Relaxed structures from a DFT study of a free-standing 1.75 nm thick (0001) film of MoP (P-6m2); 11 atomic layers, both faces Mo-terminated, with 5.5 H atoms/nm² adsorbed in an ordered layer on the top face

They can include metastable forms, forms that only their symmetry keeps from distorting, and reference structures, such as a clean host or a free molecule. Many lattices were held, and may come from another functional.

A film (1 H, 12 Mo and 10 P atoms), relaxed in PBEsol:
23
Lattice="4.8539 2.8024 0 -1.618 2.8024 0 0 0 30.9" pbc="T T F"
Mo -0.002 0.011 7.603
Mo 1.616 2.814 7.605
P 1.615 0.945 8.987
P 3.235 3.748 8.988
Mo -0.003 0.011 10.651
Mo 1.617 2.814 10.651
P 1.616 0.945 12.213
P 3.234 3.748 12.215
Mo -0.001 0.012 13.815
Mo 1.617 2.814 13.816
P 1.615 0.945 15.396
P 3.235 3.748 15.395
Mo 0 0.012 16.976
Mo 1.617 2.814 16.977
P 1.625 0.95 18.575
P 3.229 3.745 18.568
Mo 0.011 0.019 20.13
Mo 1.608 2.809 20.152
P 3.265 3.765 21.729
P 1.59 0.93 21.83
Mo 4.743 2.751 23.191
Mo 1.748 2.89 23.218
H 3.193 1.856 24.132

A film (1 H, 12 Mo and 10 P atoms), relaxed in r2SCAN:
23
Lattice="4.8539 2.8024 0 -1.618 2.8024 0 0 0 30.9" pbc="T T F"
Mo 0.002 0.013 7.54
Mo 1.62 2.816 7.541
P 1.619 0.947 8.933
P 3.238 3.75 8.933
Mo -0.001 0.012 10.618
Mo 1.619 2.815 10.618
P 1.618 0.946 12.191
P 3.235 3.748 12.191
Mo -0.002 0.011 13.807
Mo 1.616 2.814 13.806
P 1.616 0.945 15.396
P 3.233 3.747 15.395
Mo -0.004 0.01 16.993
Mo 1.614 2.813 16.992
P 1.614 0.944 18.597
P 3.232 3.746 18.594
Mo 1.618 2.815 20.186
Mo 4.844 2.809 20.187
P 1.602 0.937 21.808
P 3.246 3.755 21.85
Mo -0.004 0.01 23.285
Mo 1.618 2.815 23.293
H 3.234 1.879 24.058

A film (1 H, 12 Mo and 10 P atoms), relaxed in PBEsol:
23
Lattice="4.8539 2.8024 0 -1.618 2.8024 0 0 0 30.9" pbc="T T F"
Mo -0.005 0.008 7.623
Mo 1.616 2.812 7.622
P 1.615 0.943 9.005
P 3.233 3.745 9.008
Mo -0.002 0.01 10.67
Mo 1.614 2.811 10.67
P 1.615 0.943 12.233
P 3.233 3.746 12.233
Mo -0.002 0.01 13.835
Mo 1.615 2.812 13.833
P 1.617 0.944 15.414
P 3.231 3.745 15.411
Mo -0.001 0.01 16.996
Mo 1.616 2.812 16.994
P 1.61 0.94 18.592
P 3.241 3.75 18.587
Mo 1.638 2.825 20.151
Mo 4.83 2.799 20.168
P 1.623 0.948 21.717
P 3.226 3.741 21.884
Mo 0.099 0.068 23.229
Mo 1.529 2.762 23.229
H 1.633 0.953 24.197

A film (1 H, 12 Mo and 10 P atoms), relaxed in r2SCAN:
23
Lattice="4.8539 2.8024 0 -1.618 2.8024 0 0 0 30.9" pbc="T T F"
Mo -0.003 0.009 7.556
Mo 1.616 2.812 7.556
P 1.615 0.943 8.948
P 3.233 3.746 8.949
Mo -0.002 0.009 10.634
Mo 1.615 2.811 10.633
P 1.616 0.944 12.206
P 3.233 3.746 12.206
Mo -0.002 0.01 13.822
Mo 1.615 2.811 13.821
P 1.617 0.944 15.411
P 3.233 3.745 15.408
Mo -0.002 0.01 17.006
Mo 1.616 2.812 17.005
P 1.613 0.942 18.611
P 3.238 3.749 18.607
Mo 1.632 2.821 20.193
Mo 4.835 2.802 20.199
P 1.613 0.942 21.788
P 3.239 3.749 21.908
Mo 0.051 0.04 23.297
Mo 1.574 2.788 23.298
H 1.628 0.951 24.238
